Relaxed structures: In0.25Ga0.75As0.75Sb0.25/Al0.625Ga0.375As0.375Sb0.625 on InP(001)

Each layer is strained to the substrate's lattice, and an alloy is one quasirandom cell.

A superlattice of the two layers (Al15As25Ga29In4Sb23), relaxed in r2SCAN:
96
Lattice="8.3226 0 0 0 8.3226 0 0 0 35.6829" pbc="T T T"
Ga 8.227 0.063 0.734
Ga 0.015 4.099 0.728
Ga 4.266 8.318 0.716
Ga 4.117 4.162 0.79
As 6.231 4.158 2.092
As 6.209 0 2.183
As 2.067 4.154 2.183
Sb 2.12 8.315 2.18
Ga 6.154 2.123 3.503
Ga 6.182 6.192 3.536
Ga 2.174 2.168 3.625
Ga 2.148 6.14 3.658
Sb 8.288 2.053 5.009
As 4.199 2.199 5
As 4.2 6.098 5.04
Sb 8.286 6.28 5.108
In 4.239 0.011 6.459
Ga 8.207 0.053 6.644
Ga 4.197 4.112 6.568
In 0.005 4.118 6.795
Sb 2.019 0.075 8.117
As 6.274 0.099 8.124
As 2.24 4.061 8.138
As 6.107 4.063 8.129
Ga 6.222 2.1 9.59
In 6.229 6.228 9.583
Ga 2.113 2.155 9.685
In 2.101 6.148 9.706
As 4.202 2.091 11.035
As 8.292 2.133 11.03
As 4.21 6.224 11.208
As 8.282 6.195 11.204
Ga 4.244 0.038 12.415
Ga 8.231 0.037 12.433
Ga 4.204 4.118 12.494
Ga 8.285 4.125 12.562
Sb 2.102 0.02 13.882
As 6.208 0.022 13.874
As 2.127 4.136 13.862
As 6.201 4.134 13.948
Ga 6.154 2.055 15.306
Ga 2.171 2.184 15.34
Ga 2.191 6.135 15.306
Ga 6.141 6.26 15.274
Sb 0.005 6.24 16.744
Sb 0.001 2.086 16.786
As 4.161 2.083 16.775
As 4.164 6.244 16.785
Ga 4.098 0.025 18.2
Ga 4.179 4.147 18.16
Ga 8.293 4.178 18.298
Al 0.113 8.312 18.343
As 2.122 0.024 19.74
Sb 6.231 0.014 19.781
Sb 6.212 4.142 19.824
Sb 2.101 4.155 19.773
Al 2.1 6.373 21.206
Al 2.016 1.966 21.278
Al 6.345 2.067 21.429
Al 6.224 6.25 21.361
As 0.063 2.032 22.827
Sb 4.133 2.043 22.849
Sb 0.049 6.272 22.868
Sb 4.112 6.288 22.887
Al 0.12 4.029 24.296
Al 0.014 0.115 24.405
Ga 4.048 4.149 24.366
Al 4.156 0.024 24.503
As 2.072 0.041 25.815
As 6.253 0.058 25.81
As 2.073 4.118 25.81
Sb 6.239 4.132 25.81
Al 2.071 6.244 27.115
Ga 2.146 2.076 27.246
Al 6.251 6.377 27.233
Ga 6.142 1.989 27.346
Sb 0.021 2.043 28.77
As 4.108 2.037 28.758
Sb 0.043 6.296 28.766
Sb 4.119 6.274 28.777
Ga 4.138 4.039 30.196
Ga 0.009 4.167 30.241
Ga 4.046 0.111 30.322
Al 0.126 0.009 30.414
Sb 6.226 0.05 31.831
Sb 2.071 4.127 31.821
Sb 6.239 4.105 31.763
As 2.089 0.062 31.874
Al 6.215 6.211 33.304
Al 2.09 6.351 33.259
Al 1.963 1.999 33.413
Al 6.363 2.106 33.468
Sb 4.155 2.096 34.889
Sb 4.146 6.227 34.878
Sb 8.319 6.251 34.868
As 0.006 2.071 34.953
